Relaxed structures from a DFT study of Ta (Im-3m); in biaxial tension in (111)

They can include metastable forms, forms that only their symmetry keeps from distorting, and reference structures, such as a clean host or a free molecule. Many lattices were held, and may come from another functional.

The crystal (Ta), relaxed in r2SCAN with its biaxial tensile strain held at 0.8% and its other strains free:
{"group": "R-3m", "cell": {"a": 4.708, "c": 2.837}, "sites": [["Ta", "3a", 0, 0, 0]]}

The crystal (Ta), relaxed in r2SCAN with its biaxial tensile strain held at 2% and its other strains free:
{"group": "R-3m", "cell": {"a": 4.764, "c": 2.801}, "sites": [["Ta", "3a", 0, 0, 0]]}

The crystal (Ta), relaxed in r2SCAN with its biaxial tensile strain held at 4% and its other strains free:
{"group": "R-3m", "cell": {"a": 4.858, "c": 2.731}, "sites": [["Ta", "3a", 0, 0, 0]]}

The crystal (Ta), relaxed in r2SCAN with its biaxial tensile strain held at 6% and its other strains free:
{"group": "R-3m", "cell": {"a": 4.951, "c": 2.684}, "sites": [["Ta", "3a", 0, 0, 0]]}

The crystal (Ta), relaxed in r2SCAN with its biaxial tensile strain held at 8% and its other strains free:
{"group": "R-3m", "cell": {"a": 5.045, "c": 2.646}, "sites": [["Ta", "3a", 0, 0, 0]]}

The crystal (Ta), relaxed in r2SCAN with its biaxial tensile strain held at 10% and its other strains free:
{"group": "R-3m", "cell": {"a": 5.138, "c": 2.618}, "sites": [["Ta", "3a", 0, 0, 0]]}

The crystal (Ta), relaxed in r2SCAN with its biaxial tensile strain held at 12% and its other strains free:
{"group": "R-3m", "cell": {"a": 5.232, "c": 2.598}, "sites": [["Ta", "3a", 0, 0, 0]]}

The crystal (Ta), relaxed in r2SCAN with its biaxial tensile strain held at 14% and its other strains free:
{"group": "R-3m", "cell": {"a": 5.325, "c": 2.582}, "sites": [["Ta", "3a", 0, 0, 0]]}

The crystal (Ta), relaxed in r2SCAN with its biaxial tensile strain held at 16% and its other strains free:
{"group": "R-3m", "cell": {"a": 5.418, "c": 2.568}, "sites": [["Ta", "3a", 0, 0, 0]]}

The crystal (Ta), relaxed in r2SCAN with its biaxial tensile strain held at 18% and its other strains free:
{"group": "R-3m", "cell": {"a": 5.512, "c": 2.555}, "sites": [["Ta", "3a", 0, 0, 0]]}

The crystal (Ta), relaxed in r2SCAN with its biaxial tensile strain held at 20% and its other strains free:
{"group": "R-3m", "cell": {"a": 5.605, "c": 2.543}, "sites": [["Ta", "3a", 0, 0, 0]]}

The crystal (Ta), relaxed in r2SCAN with its biaxial tensile strain held at 22% and its other strains free:
{"group": "R-3m", "cell": {"a": 5.699, "c": 2.531}, "sites": [["Ta", "3a", 0, 0, 0]]}

The crystal (Ta), relaxed in r2SCAN with its biaxial tensile strain held at 24% and its other strains free:
{"group": "R-3m", "cell": {"a": 5.792, "c": 2.522}, "sites": [["Ta", "3a", 0, 0, 0]]}

The crystal (Ta), relaxed in r2SCAN with its biaxial tensile strain held at 28% and its other strains free:
{"group": "R-3m", "cell": {"a": 5.979, "c": 2.505}, "sites": [["Ta", "3a", 0, 0, 0]]}

The crystal (Ta), relaxed in r2SCAN with its biaxial tensile strain held at 30% and its other strains free:
{"group": "R-3m", "cell": {"a": 6.072, "c": 2.496}, "sites": [["Ta", "3a", 0, 0, 0]]}

The crystal (Ta), relaxed in r2SCAN with its biaxial tensile strain held at 26% and its other strains free:
{"group": "R-3m", "cell": {"a": 5.885, "c": 2.513}, "sites": [["Ta", "3a", 0, 0, 0]]}

The crystal (Ta), relaxed in PBEsol with its biaxial tensile strain held at 0.8% and its other strains free:
{"group": "R-3m", "cell": {"a": 4.676, "c": 2.818}, "sites": [["Ta", "3a", 0, 0, 0]]}

The crystal (Ta), relaxed in PBEsol with its biaxial tensile strain held at 2% and its other strains free:
{"group": "R-3m", "cell": {"a": 4.732, "c": 2.782}, "sites": [["Ta", "3a", 0, 0, 0]]}

The crystal (Ta), relaxed in PBEsol with its biaxial tensile strain held at 4% and its other strains free:
{"group": "R-3m", "cell": {"a": 4.825, "c": 2.717}, "sites": [["Ta", "3a", 0, 0, 0]]}

The crystal (Ta), relaxed in PBEsol with its biaxial tensile strain held at 6% and its other strains free:
{"group": "R-3m", "cell": {"a": 4.917, "c": 2.672}, "sites": [["Ta", "3a", 0, 0, 0]]}

The crystal (Ta), relaxed in PBEsol with its biaxial tensile strain held at 8% and its other strains free:
{"group": "R-3m", "cell": {"a": 5.01, "c": 2.637}, "sites": [["Ta", "3a", 0, 0, 0]]}

The crystal (Ta), relaxed in PBEsol with its biaxial tensile strain held at 10% and its other strains free:
{"group": "R-3m", "cell": {"a": 5.103, "c": 2.61}, "sites": [["Ta", "3a", 0, 0, 0]]}

The crystal (Ta), relaxed in PBEsol with its biaxial tensile strain held at 12% and its other strains free:
{"group": "R-3m", "cell": {"a": 5.196, "c": 2.59}, "sites": [["Ta", "3a", 0, 0, 0]]}

The crystal (Ta), relaxed in PBEsol with its biaxial tensile strain held at 14% and its other strains free:
{"group": "R-3m", "cell": {"a": 5.288, "c": 2.574}, "sites": [["Ta", "3a", 0, 0, 0]]}

The crystal (Ta), relaxed in PBEsol with its biaxial tensile strain held at 16% and its other strains free:
{"group": "R-3m", "cell": {"a": 5.381, "c": 2.56}, "sites": [["Ta", "3a", 0, 0, 0]]}

The crystal (Ta), relaxed in PBEsol with its biaxial tensile strain held at 18% and its other strains free:
{"group": "R-3m", "cell": {"a": 5.474, "c": 2.549}, "sites": [["Ta", "3a", 0, 0, 0]]}

The crystal (Ta), relaxed in PBEsol with its biaxial tensile strain held at 20% and its other strains free:
{"group": "R-3m", "cell": {"a": 5.567, "c": 2.537}, "sites": [["Ta", "3a", 0, 0, 0]]}

The crystal (Ta), relaxed in PBEsol with its biaxial tensile strain held at 22% and its other strains free:
{"group": "R-3m", "cell": {"a": 5.66, "c": 2.528}, "sites": [["Ta", "3a", 0, 0, 0]]}

The crystal (Ta), relaxed in PBEsol with its biaxial tensile strain held at 24% and its other strains free:
{"group": "R-3m", "cell": {"a": 5.752, "c": 2.519}, "sites": [["Ta", "3a", 0, 0, 0]]}

The crystal (Ta), relaxed in PBEsol with its biaxial tensile strain held at 28% and its other strains free:
{"group": "R-3m", "cell": {"a": 5.938, "c": 2.503}, "sites": [["Ta", "3a", 0, 0, 0]]}

The crystal (Ta), relaxed in PBEsol with its biaxial tensile strain held at 30% and its other strains free:
{"group": "R-3m", "cell": {"a": 6.031, "c": 2.495}, "sites": [["Ta", "3a", 0, 0, 0]]}

The crystal (Ta), relaxed in PBEsol with its biaxial tensile strain held at 26% and its other strains free:
{"group": "R-3m", "cell": {"a": 5.845, "c": 2.511}, "sites": [["Ta", "3a", 0, 0, 0]]}

The crystal (Ta), relaxed in RPBE with its biaxial tensile strain held at 0.8% and its other strains free:
{"group": "R-3m", "cell": {"a": 4.758, "c": 2.867}, "sites": [["Ta", "3a", 0, 0, 0]]}

The crystal (Ta), relaxed in RPBE with its biaxial tensile strain held at 2% and its other strains free:
{"group": "R-3m", "cell": {"a": 4.814, "c": 2.833}, "sites": [["Ta", "3a", 0, 0, 0]]}

The crystal (Ta), relaxed in RPBE with its biaxial tensile strain held at 4% and its other strains free:
{"group": "R-3m", "cell": {"a": 4.909, "c": 2.768}, "sites": [["Ta", "3a", 0, 0, 0]]}

The crystal (Ta), relaxed in RPBE with its biaxial tensile strain held at 6% and its other strains free:
{"group": "R-3m", "cell": {"a": 5.003, "c": 2.722}, "sites": [["Ta", "3a", 0, 0, 0]]}

The crystal (Ta), relaxed in RPBE with its biaxial tensile strain held at 8% and its other strains free:
{"group": "R-3m", "cell": {"a": 5.097, "c": 2.685}, "sites": [["Ta", "3a", 0, 0, 0]]}

The crystal (Ta), relaxed in RPBE with its biaxial tensile strain held at 10% and its other strains free:
{"group": "R-3m", "cell": {"a": 5.192, "c": 2.658}, "sites": [["Ta", "3a", 0, 0, 0]]}

The crystal (Ta), relaxed in RPBE with its biaxial tensile strain held at 12% and its other strains free:
{"group": "R-3m", "cell": {"a": 5.286, "c": 2.637}, "sites": [["Ta", "3a", 0, 0, 0]]}

The crystal (Ta), relaxed in RPBE with its biaxial tensile strain held at 14% and its other strains free:
{"group": "R-3m", "cell": {"a": 5.381, "c": 2.622}, "sites": [["Ta", "3a", 0, 0, 0]]}

The crystal (Ta), relaxed in RPBE with its biaxial tensile strain held at 16% and its other strains free:
{"group": "R-3m", "cell": {"a": 5.475, "c": 2.608}, "sites": [["Ta", "3a", 0, 0, 0]]}

The crystal (Ta), relaxed in RPBE with its biaxial tensile strain held at 18% and its other strains free:
{"group": "R-3m", "cell": {"a": 5.569, "c": 2.596}, "sites": [["Ta", "3a", 0, 0, 0]]}

The crystal (Ta), relaxed in RPBE with its biaxial tensile strain held at 20% and its other strains free:
{"group": "R-3m", "cell": {"a": 5.664, "c": 2.584}, "sites": [["Ta", "3a", 0, 0, 0]]}

The crystal (Ta), relaxed in RPBE with its biaxial tensile strain held at 22% and its other strains free:
{"group": "R-3m", "cell": {"a": 5.758, "c": 2.574}, "sites": [["Ta", "3a", 0, 0, 0]]}

The crystal (Ta), relaxed in RPBE with its biaxial tensile strain held at 26% and its other strains free:
{"group": "R-3m", "cell": {"a": 5.947, "c": 2.556}, "sites": [["Ta", "3a", 0, 0, 0]]}

The crystal (Ta), relaxed in RPBE with its biaxial tensile strain held at 28% and its other strains free:
{"group": "R-3m", "cell": {"a": 6.041, "c": 2.549}, "sites": [["Ta", "3a", 0, 0, 0]]}

The crystal (Ta), relaxed in RPBE with its biaxial tensile strain held at 30% and its other strains free:
{"group": "R-3m", "cell": {"a": 6.136, "c": 2.541}, "sites": [["Ta", "3a", 0, 0, 0]]}

The crystal (Ta), relaxed in RPBE with its biaxial tensile strain held at 24% and its other strains free:
{"group": "R-3m", "cell": {"a": 5.853, "c": 2.565}, "sites": [["Ta", "3a", 0, 0, 0]]}
